Relaxed structures from a DFT study of these cases:
- (cyclopentadienyl)tris(dimethylamido)hafnium adsorbed on a full inhibitor layer of hexafluoroacetylacetone (enol) (bound by Hhfac → C5HO2F6* + ½ H2; 2.7 per nm²) on bare Cu(111)
- the reaction HfCp(NMe2)3 → C11H22HfN3* + H* (by C-H scission; HfCp(NMe2)3 = (cyclopentadienyl)tris(dimethylamido)hafnium) at a full inhibitor layer of hexafluoroacetylacetone (enol) (bound by Hhfac → C5HO2F6* + ½ H2; 2.7 per nm²) on bare Cu(111)
- the reaction [C5HF6O2]* + HfCp(NMe2)3 → NMe2* + [C5HF6O2]Hf(C5H5)(NMe2)2* (HfCp(NMe2)3 = (cyclopentadienyl)tris(dimethylamido)hafnium) at a full inhibitor layer of hexafluoroacetylacetone (enol) (bound by Hhfac → C5HO2F6* + ½ H2; 2.7 per nm²) on bare Cu(111)
- the reaction HfCp(NMe2)3 → Hf(C5H5)(NMe2)2* + NMe2* (HfCp(NMe2)3 = (cyclopentadienyl)tris(dimethylamido)hafnium) at a full inhibitor layer of hexafluoroacetylacetone (enol) (bound by Hhfac → C5HO2F6* + ½ H2; 2.7 per nm²) on bare Cu(111)
- (cyclopentadienyl)tris(dimethylamido)hafnium adsorbed on a full inhibitor layer of hexafluoroacetylacetone (enol) (bound by Hhfac → C5HO2F6* + ½ H2; 2.7 per nm²), less one molecule per cell, on bare Cu(111)
- the reaction HfCp(NMe2)3 → C11H22HfN3* + H* (by C-H scission; HfCp(NMe2)3 = (cyclopentadienyl)tris(dimethylamido)hafnium) at a full inhibitor layer of hexafluoroacetylacetone (enol) (bound by Hhfac → C5HO2F6* + ½ H2; 2.7 per nm²), less one molecule per cell, on bare Cu(111)
- the reaction [C5HF6O2]* + HfCp(NMe2)3 → NMe2* + [C5HF6O2]Hf(C5H5)(NMe2)2* (HfCp(NMe2)3 = (cyclopentadienyl)tris(dimethylamido)hafnium) at a full inhibitor layer of hexafluoroacetylacetone (enol) (bound by Hhfac → C5HO2F6* + ½ H2; 2.7 per nm²), less one molecule per cell, on bare Cu(111)
- the reaction HfCp(NMe2)3 → Hf(C5H5)(NMe2)2* + NMe2* (HfCp(NMe2)3 = (cyclopentadienyl)tris(dimethylamido)hafnium) at a full inhibitor layer of hexafluoroacetylacetone (enol) (bound by Hhfac → C5HO2F6* + ½ H2; 2.7 per nm²), less one molecule per cell, on bare Cu(111)

They can include metastable forms and reference structures, such as a clean host or a free molecule. Learned potentials proposed many of the starting structures, and made any amorphous part.

A slab (C31Cu108F24H27HfN3O8), relaxed in r2SCAN+rVV10 with the first 54 atoms held:
202
Lattice="13.0813 0 0 -6.5407 11.3288 0 0 0 30" pbc="T T F"
Cu 2.907 0 6
Cu 7.267 0 6
Cu 11.628 0 6
Cu 0.727 1.259 6
Cu 5.087 1.259 6
Cu 9.448 1.259 6
Cu -1.454 2.518 6
Cu 2.907 2.518 6
Cu 7.267 2.518 6
Cu 0.727 3.776 6
Cu 5.087 3.776 6
Cu 9.448 3.776 6
Cu -1.454 5.035 6
Cu 2.907 5.035 6
Cu 7.267 5.035 6
Cu -3.634 6.294 6
Cu 0.727 6.294 6
Cu 5.087 6.294 6
Cu -1.454 7.553 6
Cu 2.907 7.553 6
Cu 7.267 7.553 6
Cu -3.634 8.811 6
Cu 0.727 8.811 6
Cu 5.087 8.811 6
Cu -5.814 10.07 6
Cu -1.453 10.07 6
Cu 2.907 10.07 6
Cu 1.454 0 8.056
Cu 5.814 0 8.056
Cu 10.174 0 8.056
Cu -0.727 1.259 8.056
Cu 3.634 1.259 8.056
Cu 7.994 1.259 8.056
Cu 1.454 2.518 8.056
Cu 5.814 2.518 8.056
Cu 10.174 2.518 8.056
Cu -0.727 3.776 8.056
Cu 3.634 3.776 8.056
Cu 7.994 3.776 8.056
Cu -2.907 5.035 8.056
Cu 1.454 5.035 8.056
Cu 5.814 5.035 8.056
Cu -0.727 6.294 8.056
Cu 3.634 6.294 8.056
Cu 7.994 6.294 8.056
Cu -2.907 7.553 8.056
Cu 1.454 7.553 8.056
Cu 5.814 7.553 8.056
Cu -5.087 8.811 8.056
Cu -0.727 8.811 8.056
Cu 3.634 8.811 8.056
Cu -2.907 10.07 8.056
Cu 1.454 10.07 8.056
Cu 5.814 10.07 8.056
Cu 2.183 1.242 10.096
Cu 10.893 1.238 10.09
Cu 6.514 1.262 10.119
Cu 0.005 2.496 10.091
Cu 4.356 2.485 10.127
Cu 8.713 2.521 10.119
Cu 2.176 3.756 10.089
Cu 6.528 3.766 10.098
Cu 10.881 3.767 10.098
Cu -0.012 5.02 10.069
Cu 4.35 5.019 10.081
Cu 8.708 5.006 10.116
Cu -2.194 6.276 10.069
Cu 2.178 6.296 10.103
Cu 6.531 6.27 10.099
Cu 8.71 7.542 10.069
Cu 0.002 7.553 10.097
Cu 4.331 7.554 10.129
Cu -2.18 8.81 10.091
Cu 2.165 8.8 10.149
Cu 6.525 8.795 10.089
Cu -0.009 10.05 10.113
Cu -4.372 10.063 10.104
Cu 4.361 10.053 10.105
Cu 2.177 11.313 10.078
Cu 6.533 11.313 10.127
Cu -2.174 11.318 10.158
Cu 7.271 0.016 12.068
Cu 11.66 0.019 12.139
Cu 0.705 1.262 12.142
Cu 9.427 1.276 12.094
Cu -1.439 2.513 12.082
Cu 7.262 2.5 12.137
Cu 2.896 2.552 12.125
Cu 0.705 3.789 12.094
Cu 5.048 3.788 12.11
Cu -1.447 5.035 12.109
Cu 2.885 5.022 12.119
Cu 7.256 5.039 12.146
Cu -3.634 6.293 12.094
Cu 0.697 6.252 12.091
Cu 5.06 6.269 12.098
Cu -1.481 7.493 12.073
Cu 7.29 7.503 12.094
Cu -3.646 8.768 12.1
Cu 5.071 8.754 12.137
Cu 7.284 10.03 12.131
Cu 2.885 10.064 12.105
Cu -3.64 11.26 12.144
Cu 9.466 3.781 12.203
Cu 2.881 7.506 12.238
Cu 0.712 8.78 12.189
Cu -1.486 10.029 12.177
Cu 5.074 1.261 12.254
O 2.141 1.255 13.732
O 3.818 10.971 13.757
O 6.964 3.995 13.928
O 6.044 9.178 13.901
O -0.452 9.456 13.911
O 2.096 8.135 14.144
O 9.897 3.743 14.16
O 5.069 1.201 14.282
F 0.54 3.28 14.933
F 5.448 6.202 14.872
C 2.173 1.607 14.967
C 7.183 4.615 15.016
C -0.645 8.825 14.991
C 3.775 10.676 14.999
F 1.484 11.197 15.012
F 2.614 5.57 15.064
F -2.763 7.808 15.06
C 5.813 9.344 15.132
F -0.164 1.24 15.173
C 9.628 4.395 15.196
C 1.509 7.656 15.154
F -2.717 9.971 15.162
F -1.259 5.27 15.319
C 4.594 1.413 15.412
C 0.829 2.09 15.5
C -2.072 8.866 15.546
C 5.914 5.193 15.649
F 7.635 7.88 15.558
C 9.151 0.004 15.731
F 4.95 4.263 15.711
C 8.389 4.845 15.658
C 0.252 7.998 15.653
C 4.696 9.937 15.719
C 3.262 1.652 15.802
F 9.396 1.32 15.867
C 2.273 6.559 15.908
C -2.22 4.697 16.062
C 6.955 8.915 16.055
F 6.758 1.993 16.219
F -5.258 9.948 16.173
F 3.402 7.055 16.442
C 5.625 1.374 16.559
F -1.724 3.552 16.562
H 8.367 5.4 16.582
H -0.087 7.513 16.555
F 5.924 0.089 16.844
H 3.085 1.911 16.836
F 0.81 2.254 16.822
H 4.579 9.875 16.791
F 6.092 5.683 16.877
F 1.566 6.01 16.904
F -2.118 8.793 16.88
F 2.393 10.821 16.945
F -2.468 5.513 17.097
F 6.543 8.594 17.287
F 5.18 1.94 17.691
H 6.578 11.241 17.867
H 2.515 3.893 18.106
H 0.089 4.455 18.387
H -2.833 10.931 18.392
H 11.701 2.096 18.454
H -4.496 10.362 18.566
C 12.666 0.127 18.823
C 11.922 1.288 19.134
C -3.602 10.636 19.121
C 2.549 3.724 19.193
H 3.322 2.982 19.395
C 0.251 4.295 19.463
H -3.223 9.734 19.628
N 1.263 3.289 19.709
H 2.861 4.675 19.651
H -0.705 4.013 19.908
H 0.544 5.264 19.894
C 6.201 10.654 19.988
N 2.672 0.373 20.064
H 4.695 1.006 20.115
H 6.712 9.707 20.074
C 11.548 1.213 20.494
Hf 0.979 1.434 20.509
C 3.89 0.694 20.796
H 10.982 1.95 21.044
C 5.513 11.327 21.023
H -2.28 11.148 21.354
H 3.717 1.499 21.513
H 5.396 10.984 22.039
N 1.261 1.835 22.497
H 1.154 3.923 22.46
H -5.088 11.108 22.899
C 1.236 3.107 23.179
C 1.402 0.736 23.428
H 2.154 3.262 23.768
H 0.393 3.179 23.884
H 2.325 0.83 24.02
H 0.564 0.684 24.141

A slab (C31Cu108F24H27HfN3O8), relaxed in r2SCAN+rVV10 with the first 54 atoms held:
202
Lattice="13.0813 0 0 -6.5407 11.3288 0 0 0 30" pbc="T T F"
Cu 2.907 0 6
Cu 7.267 0 6
Cu 11.628 0 6
Cu 0.727 1.259 6
Cu 5.087 1.259 6
Cu 9.448 1.259 6
Cu -1.454 2.518 6
Cu 2.907 2.518 6
Cu 7.267 2.518 6
Cu 0.727 3.776 6
Cu 5.087 3.776 6
Cu 9.448 3.776 6
Cu -1.454 5.035 6
Cu 2.907 5.035 6
Cu 7.267 5.035 6
Cu -3.634 6.294 6
Cu 0.727 6.294 6
Cu 5.087 6.294 6
Cu -1.454 7.553 6
Cu 2.907 7.553 6
Cu 7.267 7.553 6
Cu -3.634 8.811 6
Cu 0.727 8.811 6
Cu 5.087 8.811 6
Cu -5.814 10.07 6
Cu -1.453 10.07 6
Cu 2.907 10.07 6
Cu 1.454 0 8.056
Cu 5.814 0 8.056
Cu 10.174 0 8.056
Cu -0.727 1.259 8.056
Cu 3.634 1.259 8.056
Cu 7.994 1.259 8.056
Cu 1.454 2.518 8.056
Cu 5.814 2.518 8.056
Cu 10.174 2.518 8.056
Cu -0.727 3.776 8.056
Cu 3.634 3.776 8.056
Cu 7.994 3.776 8.056
Cu -2.907 5.035 8.056
Cu 1.454 5.035 8.056
Cu 5.814 5.035 8.056
Cu -0.727 6.294 8.056
Cu 3.634 6.294 8.056
Cu 7.994 6.294 8.056
Cu -2.907 7.553 8.056
Cu 1.454 7.553 8.056
Cu 5.814 7.553 8.056
Cu -5.087 8.811 8.056
Cu -0.727 8.811 8.056
Cu 3.634 8.811 8.056
Cu -2.907 10.07 8.056
Cu 1.454 10.07 8.056
Cu 5.814 10.07 8.056
Cu 2.183 1.242 10.095
Cu 10.893 1.238 10.091
Cu 6.513 1.264 10.12
Cu 0.005 2.496 10.091
Cu 4.355 2.486 10.128
Cu 8.711 2.522 10.117
Cu 2.177 3.757 10.091
Cu 6.528 3.766 10.099
Cu 10.879 3.766 10.099
Cu -0.011 5.019 10.069
Cu 4.349 5.018 10.082
Cu 8.708 5.005 10.119
Cu -2.194 6.277 10.069
Cu 2.178 6.296 10.106
Cu 6.53 6.269 10.1
Cu 8.71 7.542 10.069
Cu 0 7.553 10.095
Cu 4.329 7.552 10.128
Cu -2.18 8.811 10.091
Cu 6.526 8.795 10.089
Cu -4.375 10.063 10.107
Cu -0.01 10.053 10.108
Cu 4.36 10.054 10.104
Cu 2.176 11.312 10.078
Cu 6.532 11.311 10.13
Cu 2.164 8.799 10.151
Cu -2.174 11.32 10.158
Cu 7.273 0.019 12.066
Cu 11.655 0.023 12.141
Cu 0.705 1.262 12.141
Cu 9.425 1.277 12.087
Cu -1.438 2.514 12.084
Cu 7.263 2.505 12.14
Cu 2.896 2.552 12.127
Cu 0.705 3.791 12.095
Cu 5.047 3.789 12.112
Cu -1.447 5.036 12.106
Cu 2.884 5.025 12.122
Cu -3.633 6.293 12.094
Cu 0.697 6.256 12.09
Cu 5.059 6.271 12.098
Cu -1.482 7.494 12.074
Cu 7.29 7.5 12.094
Cu -3.643 8.767 12.099
Cu 5.07 8.75 12.126
Cu 7.284 10.03 12.141
Cu 2.885 10.067 12.109
Cu -3.64 11.257 12.143
Cu 9.468 3.782 12.209
Cu 7.257 5.039 12.151
Cu 0.71 8.784 12.177
Cu -1.484 10.033 12.178
Cu 5.076 1.261 12.256
Cu 2.877 7.512 12.251
O 2.178 1.281 13.726
O 3.849 10.955 13.771
O 6.957 3.989 13.935
O 6.104 9.208 13.862
O -0.379 9.413 13.894
O 9.89 3.691 14.166
O 2.192 8.092 14.183
O 5.104 1.201 14.282
F 0.551 3.272 14.906
F 5.448 6.187 14.883
C 2.211 1.623 14.966
C 7.189 4.604 15.023
F 2.654 5.496 15.021
C -0.573 8.787 14.98
C 3.824 10.64 15.007
F 1.538 11.19 15.032
F -2.713 7.816 15.055
C 5.882 9.339 15.103
F -0.118 1.227 15.197
C 9.632 4.353 15.199
C 1.569 7.591 15.157
F -2.618 9.977 15.157
F -1.261 5.238 15.307
C 4.63 1.411 15.413
C 0.864 2.099 15.498
F 7.675 7.832 15.482
C -1.998 8.858 15.54
C 0.307 7.943 15.64
C 8.399 4.819 15.661
C 5.928 5.19 15.666
C 4.764 9.904 15.708
C 3.298 1.656 15.802
F 4.968 4.257 15.755
C 2.658 11.265 15.767
C 2.29 6.452 15.893
F 9.458 1.236 15.994
C 7.031 8.881 16
C -2.21 4.653 16.056
F -5.153 9.89 16.107
F 6.791 1.987 16.232
F -1.701 3.507 16.542
F 3.401 6.913 16.493
H -0.051 7.452 16.532
C 5.66 1.358 16.561
H 8.387 5.376 16.584
F 5.965 0.071 16.829
H 3.12 1.909 16.837
F 0.852 2.292 16.816
F 1.538 5.868 16.836
H 4.657 9.824 16.78
F 6.121 5.695 16.886
F -2.043 8.784 16.873
F 2.424 10.677 16.944
F -2.451 5.46 17.1
F 6.638 8.561 17.238
F 5.211 1.905 17.701
H -6.412 11.207 17.799
H 2.55 3.866 18.146
H 11.764 2.039 18.401
H 0.115 4.409 18.438
H -2.74 10.895 18.422
H -4.41 10.329 18.517
C 12.735 0.069 18.748
C 11.976 1.218 19.067
C -3.538 10.589 19.113
C 2.584 3.669 19.228
H 3.357 2.921 19.411
C 0.284 4.231 19.509
H -3.182 9.676 19.617
N 1.299 3.222 19.733
H 2.897 4.607 19.711
C 6.247 10.571 19.897
H -0.67 3.939 19.956
H 0.578 5.192 19.956
H 6.764 9.626 19.976
N 2.703 0.309 20.065
H 4.718 0.956 20.179
C 11.57 1.11 20.416
Hf 0.997 1.353 20.492
C 3.899 0.626 20.834
C 5.53 11.216 20.93
H 10.985 1.832 20.967
H -2.28 11.073 21.386
H 3.701 1.418 21.56
H 5.391 10.848 21.935
N 1.219 1.725 22.495
H 1.109 3.813 22.481
H -5.143 10.993 22.877
C 1.171 2.988 23.192
C 1.329 0.614 23.416
H 2.07 3.138 23.81
H 0.306 3.051 23.872
H 2.231 0.7 24.04
H 0.467 0.552 24.099

A slab (C20Cu108F24H4O8), relaxed in r2SCAN+rVV10 with the first 54 atoms held:
164
Lattice="13.0813 0 0 -6.5407 11.3288 0 0 0 25" pbc="T T F"
Cu 2.907 0 6
Cu 7.267 0 6
Cu 11.628 0 6
Cu 0.727 1.259 6
Cu 5.087 1.259 6
Cu 9.448 1.259 6
Cu -1.454 2.518 6
Cu 2.907 2.518 6
Cu 7.267 2.518 6
Cu 0.727 3.776 6
Cu 5.087 3.776 6
Cu 9.448 3.776 6
Cu -1.454 5.035 6
Cu 2.907 5.035 6
Cu 7.267 5.035 6
Cu -3.634 6.294 6
Cu 0.727 6.294 6
Cu 5.087 6.294 6
Cu -1.454 7.553 6
Cu 2.907 7.553 6
Cu 7.267 7.553 6
Cu -3.634 8.811 6
Cu 0.727 8.811 6
Cu 5.087 8.811 6
Cu -5.814 10.07 6
Cu -1.453 10.07 6
Cu 2.907 10.07 6
Cu 1.454 0 8.056
Cu 5.814 0 8.056
Cu 10.174 0 8.056
Cu -0.727 1.259 8.056
Cu 3.634 1.259 8.056
Cu 7.994 1.259 8.056
Cu 1.454 2.518 8.056
Cu 5.814 2.518 8.056
Cu 10.174 2.518 8.056
Cu -0.727 3.776 8.056
Cu 3.634 3.776 8.056
Cu 7.994 3.776 8.056
Cu -2.907 5.035 8.056
Cu 1.454 5.035 8.056
Cu 5.814 5.035 8.056
Cu -0.727 6.294 8.056
Cu 3.634 6.294 8.056
Cu 7.994 6.294 8.056
Cu -2.907 7.553 8.056
Cu 1.454 7.553 8.056
Cu 5.814 7.553 8.056
Cu -5.087 8.811 8.056
Cu -0.727 8.811 8.056
Cu 3.634 8.811 8.056
Cu -2.907 10.07 8.056
Cu 1.454 10.07 8.056
Cu 5.814 10.07 8.056
Cu 10.899 1.237 10.094
Cu 2.178 1.251 10.097
Cu 6.531 1.261 10.114
Cu -0.011 2.504 10.076
Cu 4.351 2.502 10.091
Cu 8.691 2.504 10.097
Cu 2.18 3.751 10.09
Cu 6.531 3.757 10.128
Cu 10.893 3.757 10.066
Cu -0.004 5.027 10.086
Cu 4.367 5.033 10.117
Cu 8.706 5.022 10.087
Cu -2.192 6.288 10.104
Cu 2.159 6.284 10.077
Cu 6.523 6.281 10.119
Cu -0.008 7.544 10.087
Cu 4.372 7.531 10.117
Cu 8.707 7.536 10.085
Cu -2.172 8.812 10.122
Cu 2.172 8.81 10.099
Cu 6.536 8.813 10.136
Cu -4.393 10.06 10.105
Cu -0.027 10.052 10.124
Cu 4.356 10.062 10.095
Cu -2.175 11.301 10.133
Cu 2.177 11.311 10.091
Cu 6.532 11.303 10.126
Cu 11.632 0.048 12.145
Cu 5.094 1.213 12.123
Cu 0.714 1.269 12.116
Cu 9.448 1.255 12.094
Cu 2.853 2.502 12.141
Cu 11.626 2.507 12.125
Cu 0.701 3.749 12.11
Cu 9.481 3.739 12.083
Cu 5.065 3.796 12.111
Cu -1.463 4.979 12.089
Cu 2.861 5.026 12.076
Cu 7.254 4.977 12.108
Cu 0.722 6.243 12.116
Cu -3.602 6.26 12.11
Cu -1.503 7.535 12.118
Cu 2.89 7.523 12.07
Cu 7.248 7.582 12.109
Cu -3.636 8.819 12.08
Cu 0.737 8.818 12.121
Cu 5.074 8.768 12.122
Cu 2.869 10.064 12.13
Cu -3.653 11.317 12.099
Cu 0.732 11.316 12.104
Cu 7.281 2.477 12.217
Cu 5.058 6.281 12.273
Cu -5.815 10.078 12.265
Cu -1.461 10.061 12.314
O 7.991 6.279 13.647
O 4.365 2.587 13.7
O -0.086 7.416 13.691
O 4.337 10.058 13.704
O 7.242 2.889 14.193
O 7.237 10.042 14.325
O 5.103 6.013 14.36
O -1.224 10.05 14.438
F 1.772 5.858 14.824
F -3.158 7.81 14.8
C 8.035 6.435 14.924
C 4.381 2.553 14.982
C -0.028 7.341 14.972
C 4.312 9.948 14.983
F 1.992 10.442 14.982
F 2.509 1.134 15.136
F -2.811 5.703 15.133
F 2.134 3.258 15.157
F -0.178 4.989 15.177
F 2.611 8.374 15.184
C 6.81 2.771 15.36
C -3.639 6.716 15.433
C 0.605 6.043 15.466
C 5.645 6.101 15.476
C -0.944 9.561 15.545
C 2.923 9.645 15.532
C 6.734 10.02 15.461
C 2.991 2.314 15.579
C 5.482 2.664 15.806
C 6.992 6.367 15.81
C 5.377 9.979 15.846
C -0.424 8.289 15.876
F 8.709 1.647 16.2
F 8.712 3.804 16.341
F -4.121 9.78 16.262
C 7.928 2.715 16.423
F 3.666 5.181 16.447
F 4.48 0.069 16.586
C 4.725 5.937 16.712
F -3.571 6.934 16.744
C -5.365 10.018 16.656
F 0.843 6.033 16.778
C -1.11 10.49 16.773
F 2.974 2.306 16.909
H 5.315 2.59 16.869
H 7.232 6.469 16.857
H -0.278 8.068 16.922
F 2.826 9.744 16.855
H 5.165 9.899 16.903
F 0.048 11.148 16.995
F 4.287 7.146 17.118
F -5.397 11.199 17.293
F 7.38 9.072 17.558
F 7.468 2.64 17.676
F 5.375 5.382 17.75
F -1.406 9.812 17.891

A slab (C31Cu108F24H27HfN3O8), relaxed in r2SCAN+rVV10 with the first 54 atoms held:
202
Lattice="13.0813 0 0 -6.5407 11.3288 0 0 0 30" pbc="T T F"
Cu 2.907 0 6
Cu 7.267 0 6
Cu 11.628 0 6
Cu 0.727 1.259 6
Cu 5.087 1.259 6
Cu 9.448 1.259 6
Cu -1.454 2.518 6
Cu 2.907 2.518 6
Cu 7.267 2.518 6
Cu 0.727 3.776 6
Cu 5.087 3.776 6
Cu 9.448 3.776 6
Cu -1.454 5.035 6
Cu 2.907 5.035 6
Cu 7.267 5.035 6
Cu -3.634 6.294 6
Cu 0.727 6.294 6
Cu 5.087 6.294 6
Cu -1.454 7.553 6
Cu 2.907 7.553 6
Cu 7.267 7.553 6
Cu -3.634 8.811 6
Cu 0.727 8.811 6
Cu 5.087 8.811 6
Cu -5.814 10.07 6
Cu -1.453 10.07 6
Cu 2.907 10.07 6
Cu 1.454 0 8.056
Cu 5.814 0 8.056
Cu 10.174 0 8.056
Cu -0.727 1.259 8.056
Cu 3.634 1.259 8.056
Cu 7.994 1.259 8.056
Cu 1.454 2.518 8.056
Cu 5.814 2.518 8.056
Cu 10.174 2.518 8.056
Cu -0.727 3.776 8.056
Cu 3.634 3.776 8.056
Cu 7.994 3.776 8.056
Cu -2.907 5.035 8.056
Cu 1.454 5.035 8.056
Cu 5.814 5.035 8.056
Cu -0.727 6.294 8.056
Cu 3.634 6.294 8.056
Cu 7.994 6.294 8.056
Cu -2.907 7.553 8.056
Cu 1.454 7.553 8.056
Cu 5.814 7.553 8.056
Cu -5.087 8.811 8.056
Cu -0.727 8.811 8.056
Cu 3.634 8.811 8.056
Cu -2.907 10.07 8.056
Cu 1.454 10.07 8.056
Cu 5.814 10.07 8.056
Cu 10.891 3.755 10.041
Cu 10.9 1.25 10.107
Cu 2.175 1.252 10.093
Cu 6.534 1.26 10.116
Cu -0.024 2.508 10.09
Cu 4.352 2.501 10.093
Cu 8.7 2.51 10.113
Cu 2.182 3.752 10.084
Cu 6.53 3.753 10.127
Cu -0.017 5.025 10.095
Cu 4.368 5.034 10.121
Cu 8.713 5.015 10.097
Cu -2.187 6.278 10.109
Cu 2.161 6.283 10.074
Cu 6.522 6.281 10.118
Cu -0.006 7.547 10.088
Cu 4.375 7.532 10.118
Cu 8.705 7.536 10.079
Cu -2.175 8.81 10.111
Cu 2.174 8.807 10.097
Cu 6.535 8.816 10.141
Cu -4.391 10.061 10.105
Cu -0.023 10.054 10.117
Cu 4.356 10.061 10.092
Cu -2.179 11.307 10.119
Cu 2.176 11.31 10.088
Cu 6.536 11.301 10.124
Cu 11.641 0.041 12.135
Cu 5.097 1.203 12.122
Cu 9.439 1.226 12.096
Cu 0.711 1.264 12.118
Cu 2.852 2.499 12.133
Cu 9.483 3.737 12.121
Cu 0.726 3.751 12.1
Cu 5.061 3.79 12.117
Cu -1.467 4.979 12.122
Cu 2.865 5.027 12.079
Cu 7.252 4.975 12.102
Cu -3.615 6.287 12.095
Cu 0.72 6.251 12.106
Cu -1.493 7.541 12.115
Cu 2.892 7.522 12.067
Cu 7.247 7.579 12.107
Cu -3.628 8.818 12.08
Cu 0.741 8.829 12.122
Cu 5.078 8.771 12.13
Cu 2.88 10.058 12.126
Cu -3.652 11.316 12.097
Cu 0.733 11.311 12.119
Cu 7.277 2.479 12.227
Cu 11.625 2.508 12.187
Cu 5.058 6.278 12.282
Cu -5.803 10.073 12.281
Cu -1.462 10.06 12.258
H 10.888 3.761 13.132
O 4.336 2.519 13.717
O 7.962 6.294 13.677
O -0.047 7.441 13.742
O 4.423 10.018 13.762
O 7.285 2.87 14.241
O 5.057 6.072 14.414
O -5.691 9.951 14.416
O -1.225 10.056 14.621
C 8.001 6.489 14.943
F -3.279 7.991 14.891
C 4.372 2.48 14.994
F 0.268 5.008 14.985
F -2.788 5.901 15.02
F 2.083 6.176 14.974
C 0.049 7.356 15.013
C 4.416 9.959 15.037
F 2.511 1.04 15.174
F 2.259 9.037 15.161
F 2.415 11.193 15.244
F 2.126 3.161 15.318
C 6.785 2.878 15.384
H -1.718 3.797 15.401
C -3.679 6.831 15.425
C 0.842 6.136 15.457
C 5.605 6.211 15.525
C 6.852 9.903 15.533
H 11.322 1.644 15.552
C 3.015 2.198 15.628
C 3.011 10.047 15.62
C -0.938 9.519 15.693
C 5.466 2.673 15.811
C 6.96 6.444 15.843
C 5.489 9.858 15.894
C -0.402 8.235 15.963
F 8.829 3.856 16.101
C 7.793 3.111 16.521
C -1.591 3.905 16.477
F -4.021 9.849 16.466
C 11.486 1.57 16.63
F 3.843 5.083 16.689
C 4.65 6.154 16.742
F 4.654 0.074 16.838
H 12.414 1.039 16.829
F 0.92 5.999 16.8
F -3.566 6.925 16.765
F 3.861 7.246 16.786
C -5.297 9.976 16.771
H 5.291 2.661 16.875
H -1.535 4.905 16.896
H 7.207 6.59 16.882
H 5.267 9.792 16.949
F 8.309 1.95 16.983
F 3.06 2.128 16.97
H -0.205 7.992 16.996
F 2.98 10.004 16.966
C -1.068 10.37 16.981
H 10.668 1.011 17.085
N -1.519 2.894 17.242
F 0.145 10.86 17.331
F -5.447 11.171 17.41
F 7.257 3.739 17.588
F 7.476 9.032 17.692
F 5.294 6.097 17.926
H 1.728 4.09 17.996
F -1.509 9.646 18.035
H 0.964 2.554 18.395
H 9.381 4.911 18.423
C 1.39 3.473 18.832
H 4.99 10.678 19.258
H 2.265 3.156 19.413
C 9.757 4.547 19.367
H 10.3 0.593 19.473
Hf -1.25 3.1 19.457
H 1.279 6.08 19.46
H 8.738 2.576 19.567
N 0.411 4.173 19.659
C 11.224 0.188 19.897
N 12.269 1.195 19.964
C 9.417 3.311 19.975
H -1.977 6.183 20.021
H -5.766 11.133 19.972
C -2.427 5.222 20.217
C 0.957 5.377 20.238
C 0.395 0.65 20.558
H 1.178 1.406 20.613
H 1.834 5.149 20.857
H 0.216 5.871 20.865
H 4.447 11.109 20.89
C 10.11 3.223 21.205
C -2.192 4.4 21.348
H 0.2 0.289 21.577
H 10.066 2.401 21.903
H -1.54 4.628 22.178
